Relaxed structures: P4/mmm PdHg(101) on Pbca HfO2(010)

5 cells of PdHg(101) on 3 of HfO2(010), with [10-1] along [100]; the film is strained by +3.8% and +3.2% in the plane and −3.3% along its normal. The learned potential PET-MAD placed the film on the substrate, for up to three pairs of terminations. DFT then relaxed up to 6 Å on each side of the interface, with the rest of the substrate held and the rest of the film rigid, and the same atoms of each slab alone.

The interface (48 Hf, 25 Hg, 96 O and 25 Pd atoms), relaxed in r2SCAN+rVV10:
194
Lattice="5.037 0 0 0 15.6414 0 0 0 44.8" pbc="T T F"
O 2.057 3.417 7.121
O 4.573 4.408 7.124
O 2.057 8.63 7.121
O 4.573 9.621 7.124
O 2.057 13.844 7.121
O 4.573 14.835 7.124
Hf 3.691 2.945 8.129
Hf 1.172 4.876 8.128
Hf 3.691 8.159 8.129
Hf 1.172 10.09 8.128
Hf 3.691 13.372 8.129
Hf 1.172 15.304 8.128
O 2.486 1.197 8.936
O 5.004 1.41 8.937
O 2.486 6.411 8.936
O 5.004 6.624 8.937
O 2.486 11.624 8.936
O 5.004 11.838 8.937
O 2.557 3.921 9.549
O 2.557 9.134 9.549
O 2.557 14.348 9.549
O 0.038 3.9 9.55
O 0.038 9.114 9.55
O 0.038 14.328 9.55
Hf 3.79 0.232 10.384
Hf 1.271 2.375 10.385
Hf 3.79 5.445 10.384
Hf 1.271 7.589 10.385
Hf 3.79 10.659 10.384
Hf 1.271 12.803 10.385
O 0.634 0.657 11.327
O 3.152 1.951 11.329
O 0.634 5.871 11.327
O 3.152 7.165 11.329
O 0.634 11.085 11.327
O 3.152 12.379 11.329
O 0.655 3.249 12.143
O 3.173 4.573 12.143
O 0.655 8.463 12.143
O 3.173 9.787 12.143
O 0.655 13.677 12.143
O 3.173 15 12.143
Hf 3.807 2.79 13.084
Hf 1.288 5.031 13.084
Hf 3.807 8.004 13.084
Hf 1.288 10.245 13.084
Hf 3.807 13.217 13.084
Hf 1.288 15.458 13.084
O 5.025 1.242 13.998
O 2.506 1.365 13.998
O 5.025 6.456 13.998
O 2.506 6.578 13.998
O 5.025 11.67 13.998
O 2.506 11.792 13.998
O 2.531 3.849 14.467
O 0.012 3.972 14.467
O 2.531 9.063 14.467
O 0.012 9.185 14.467
O 2.531 14.277 14.467
O 0.012 14.399 14.467
Hf 3.749 0.183 15.381
Hf 1.23 2.424 15.381
Hf 3.749 5.397 15.381
Hf 1.23 7.638 15.381
Hf 3.749 10.61 15.381
Hf 1.23 12.852 15.381
O 1.856 0.645 16.315
O 4.375 1.962 16.315
O 1.856 5.859 16.315
O 4.375 7.176 16.315
O 1.856 11.073 16.315
O 4.375 12.389 16.315
O 1.856 3.252 17.134
O 4.375 4.569 17.134
O 1.856 8.466 17.134
O 4.375 9.783 17.134
O 1.856 13.679 17.134
O 4.375 14.996 17.134
Hf 3.749 2.79 18.068
Hf 1.23 5.031 18.068
Hf 3.749 8.004 18.068
Hf 1.23 10.245 18.068
Hf 3.749 13.217 18.068
Hf 1.23 15.458 18.068
O 2.531 1.242 18.982
O 0.012 1.365 18.982
O 2.531 6.456 18.982
O 0.012 6.578 18.982
O 2.531 11.67 18.982
O 0.012 11.792 18.982
O 5.025 3.849 19.451
O 2.506 3.972 19.451
O 5.025 9.063 19.451
O 2.506 9.185 19.451
O 5.025 14.277 19.451
O 2.506 14.399 19.451
Hf 3.807 0.183 20.364
Hf 1.288 2.424 20.364
Hf 3.807 5.397 20.364
Hf 1.288 7.638 20.364
Hf 3.807 10.61 20.364
Hf 1.288 12.852 20.364
O 0.661 0.643 21.291
O 3.176 1.963 21.305
O 0.66 5.856 21.299
O 3.176 7.174 21.308
O 0.665 11.069 21.296
O 3.182 12.394 21.299
O 0.644 3.267 22.116
O 3.167 4.563 22.123
O 0.647 8.475 22.116
O 3.17 9.772 22.118
O 0.647 13.688 22.115
O 3.169 14.987 22.117
Hf 1.278 15.432 23.044
Hf 3.806 2.817 23.057
Hf 1.28 5.011 23.059
Hf 3.812 8.031 23.065
Hf 1.286 10.216 23.059
Hf 3.806 13.237 23.06
O 0.044 1.29 23.899
O 2.55 1.315 23.924
O 0.048 6.505 23.921
O 2.559 6.536 23.935
O 0.047 11.71 23.907
O 2.56 11.748 23.912
O 2.501 3.804 24.476
O 5.021 4.011 24.486
O 2.507 9.026 24.483
O 5.027 9.222 24.486
O 2.499 14.248 24.475
O 5.023 14.455 24.47
Hf 3.705 0.282 25.317
Hf 1.21 2.324 25.346
Hf 3.709 5.477 25.32
Hf 1.215 12.773 25.325
Hf 1.22 7.556 25.379
Hf 3.721 10.701 25.354
O 4.504 1.85 26.232
O 4.495 7.054 26.247
O 4.472 12.35 26.188
O 2.024 0.801 26.337
O 1.982 5.942 26.278
O 1.973 11.201 26.256
Hg 4.656 3.614 28.236
Hg 4.532 9.732 28.204
Pd 2.174 5.037 28.306
Pd 2.117 14.422 28.334
Hg 4.675 0.328 28.396
Pd 1.989 2.04 28.393
Pd 1.97 8.347 28.367
Hg 4.651 12.976 28.438
Hg 4.72 6.651 28.513
Pd 1.97 11.314 28.452
Hg 2.569 0.426 30.611
Pd 0.004 2.008 30.621
Hg 2.571 3.56 30.589
Hg 2.557 6.687 30.596
Hg 2.597 9.81 30.648
Pd 0.021 11.332 30.644
Hg 2.571 12.92 30.621
Pd 0.023 5.076 30.687
Pd 0.041 8.286 30.669
Pd 0.045 14.495 30.703
Hg 0.576 0.42 32.901
Pd 3.094 1.985 32.901
Hg 0.576 3.549 32.901
Pd 3.094 5.113 32.901
Hg 0.576 6.677 32.901
Pd 3.094 8.241 32.901
Hg 0.576 9.805 32.901
Pd 3.094 11.37 32.901
Hg 0.576 12.934 32.901
Pd 3.094 14.498 32.901
Hg 3.595 0.421 35.158
Pd 1.128 1.984 35.17
Hg 3.595 3.549 35.158
Pd 1.128 5.112 35.17
Hg 3.595 6.677 35.158
Pd 1.128 8.241 35.17
Hg 3.595 9.806 35.158
Pd 1.128 11.369 35.17
Hg 3.595 12.934 35.158
Pd 1.128 14.497 35.17
Pd 4.136 1.984 37.345
Pd 4.136 5.113 37.345
Pd 4.136 8.241 37.345
Pd 4.136 11.369 37.345
Pd 4.136 14.498 37.345
Hg 1.546 0.418 37.588
Hg 1.546 3.547 37.588
Hg 1.546 6.675 37.588
Hg 1.546 9.803 37.588
Hg 1.546 12.932 37.588

The strained slab of P4/mmm PdHg(101) alone (25 Hg and 25 Pd atoms), relaxed in r2SCAN+rVV10:
50
Lattice="5.037 0 0 0 15.6414 0 0 0 22.4" pbc="T T F"
Hg 4.56 0.446 6.522
Hg 4.557 3.574 6.522
Hg 4.556 6.703 6.522
Hg 4.559 9.832 6.522
Hg 4.557 12.959 6.522
Pd 1.967 2.012 6.778
Pd 1.963 5.139 6.778
Pd 1.965 8.267 6.778
Pd 1.967 11.397 6.778
Pd 1.966 14.521 6.778
Hg 2.572 0.446 8.94
Pd 5.036 2.01 8.934
Hg 2.572 3.575 8.941
Pd 0 5.139 8.934
Hg 2.572 6.703 8.941
Pd 0 8.267 8.934
Hg 2.573 9.831 8.94
Pd 0.001 11.395 8.933
Hg 2.572 12.959 8.942
Pd 0 14.524 8.934
Hg 0.532 0.446 11.198
Pd 3.051 2.01 11.198
Hg 0.532 3.574 11.198
Pd 3.051 5.138 11.198
Hg 0.532 6.703 11.198
Pd 3.051 8.267 11.198
Hg 0.532 9.831 11.198
Pd 3.051 11.395 11.198
Hg 0.532 12.959 11.198
Pd 3.051 14.523 11.198
Hg 3.552 0.446 13.454
Pd 1.084 2.01 13.467
Hg 3.552 3.574 13.454
Pd 1.084 5.138 13.467
Hg 3.552 6.703 13.454
Pd 1.084 8.266 13.467
Hg 3.552 9.831 13.454
Pd 1.084 11.395 13.467
Hg 3.552 12.959 13.454
Pd 1.084 14.523 13.467
Pd 4.093 2.01 15.642
Pd 4.093 5.138 15.642
Pd 4.093 8.267 15.642
Pd 4.093 11.395 15.642
Pd 4.093 14.523 15.642
Hg 1.502 0.444 15.884
Hg 1.502 3.572 15.884
Hg 1.502 6.7 15.884
Hg 1.502 9.829 15.884
Hg 1.502 12.957 15.884
